Relaxed structures: CuCo2Sn2

In CuCo2Sn2, every Cu atom was replaced by Ni, Pd or Au. Each began in the structure of CuCo2Sn2, and the atoms and the lattice relaxed within its symmetry.

AuCo2Sn2 (Pmma), held on the lattice of CuCo2Sn2, spin-polarized, relaxed in PBEsol (GPAW):
{"group": "Pmma", "cell": {"a": 5.168, "b": 4.066, "c": 7.077}, "sites": [["Au", "2d", 0, 0.5, 0.5], ["Co", "2a", 0, 0, 0], ["Co", "2e", 0.25, 0, 0.6728], ["Sn", "2e", 0.25, 0, 0.297], ["Sn", "2f", 0.25, 0.5, 0.8862]]}
